Relaxed structures: P63/mmc La(0001) on P-3m1 SrMg2Sb2(0001)

7 cells of La(0001) on 4 of SrMg2Sb2(0001), with [1-540] along [11-20]; the film is strained by −5.0% and −5.0% in the plane and +8.3% along its normal. The learned potential PET-MAD placed the film on the substrate, for up to three pairs of terminations. DFT then relaxed up to 6 Å on each side of the interface, with the rest of the substrate held and the rest of the film rigid, and the same atoms of each slab alone.

The interface (La28Mg24Sb24Sr12), relaxed in r2SCAN+rVV10:
88
Lattice="9.4272 0 0 -4.7136 8.1642 0 0 0 46.08" pbc="T T F"
Mg 2.353 1.365 6.671
Mg 7.067 1.365 6.671
Mg -0.004 5.447 6.671
Mg 4.71 5.447 6.671
Sb -0.002 2.724 7.226
Sb 4.712 2.724 7.226
Sb -2.359 6.806 7.226
Sb 2.355 6.806 7.226
Sr 0.002 0.002 9.333
Sr 4.716 0.002 9.333
Sr -2.354 4.084 9.333
Sr 2.359 4.084 9.333
Sb 2.357 1.361 11.323
Sb 7.07 1.361 11.323
Sb 0 5.443 11.323
Sb 4.714 5.443 11.323
Mg 0 2.721 12.22
Mg 4.714 2.721 12.22
Mg -2.357 6.803 12.22
Mg 2.357 6.803 12.22
Mg 2.357 1.361 14.224
Mg 7.07 1.361 14.224
Mg 0 5.443 14.224
Mg 4.714 5.443 14.224
Sb 0 2.721 15.12
Sb 4.714 2.721 15.12
Sb -2.357 6.803 15.12
Sb 2.357 6.803 15.12
Sr 0 0 17.134
Sr 4.714 0 17.134
Sr -2.357 4.082 17.134
Sr 2.357 4.082 17.134
Sb 2.357 1.361 19.148
Sb 7.07 1.361 19.148
Sb 0 5.443 19.148
Sb 4.714 5.443 19.148
Mg 0 2.721 20.044
Mg 4.714 2.721 20.044
Mg -2.357 6.803 20.044
Mg 2.357 6.803 20.044
Mg 2.357 1.361 22.048
Mg 7.07 1.361 22.048
Mg 0 5.443 22.048
Mg 4.714 5.443 22.048
Sb 0 2.721 22.945
Sb 4.714 2.721 22.945
Sb -2.357 6.803 22.945
Sb 2.357 6.803 22.945
Sr 9.412 0.002 24.948
Sr 4.713 0.01 24.959
Sr 2.367 4.087 24.957
Sr 7.057 4.076 24.958
Sb 2.428 1.407 26.977
Sb 4.729 5.344 27.009
Sb 6.935 1.428 27.066
Sb -0.005 5.447 27.168
Mg -0.001 2.538 27.736
Mg -2.525 6.914 27.739
Mg 2.518 6.879 27.755
Mg 4.589 2.758 28.313
La -2.002 4.293 29.744
La 0.021 7.657 29.841
La 1.654 4.44 30.028
La 1.806 1.071 30.329
La 7.674 0.991 30.354
La 4.73 6.116 30.375
La 4.581 2.744 31.583
La -0.607 5.717 33.085
La -0.949 2.287 33.41
La 2.749 6.778 33.505
La -3.045 7.87 33.481
La 5.059 0.773 33.805
La 2.107 3.377 33.788
La 5.838 4.58 33.846
La 7.002 0.551 36.627
La 0.941 1.718 36.627
La 4.308 2.884 36.627
La -1.752 4.05 36.627
La 1.615 5.217 36.627
La 4.981 6.383 36.627
La -1.079 7.549 36.627
La 9.023 0.162 39.648
La 2.963 1.328 39.648
La 6.329 2.495 39.648
La 0.269 3.661 39.648
La 3.636 4.827 39.648
La -2.424 5.994 39.648
La 0.943 7.16 39.648

The strained slab of P63/mmc La(0001) alone (La28), relaxed in r2SCAN+rVV10:
28
Lattice="9.4272 0 0 -4.7136 8.1642 0 0 0 23.04" pbc="T T F"
La 7.386 0.866 6.991
La -1.489 4.322 6.982
La 1.917 5.565 7.22
La 4.752 3.157 7.346
La 5.25 6.55 7.342
La 1.088 2.052 7.499
La -0.789 7.887 7.605
La 3.037 7.223 10.11
La 2.465 3.662 10.199
La -0.227 5.809 10.198
La 1.584 0.123 10.301
La 5.252 1.268 10.301
La -1.104 2.485 10.338
La 5.853 4.894 10.278
La 7.274 0.838 13.344
La 1.214 2.004 13.344
La 4.581 3.17 13.344
La -1.479 4.337 13.344
La 1.887 5.503 13.344
La 5.254 6.669 13.344
La -0.806 7.836 13.344
La -0.132 0.448 16.365
La 3.235 1.615 16.365
La 6.602 2.781 16.365
La 0.542 3.947 16.365
La 3.909 5.114 16.365
La -2.152 6.28 16.365
La 1.215 7.446 16.365
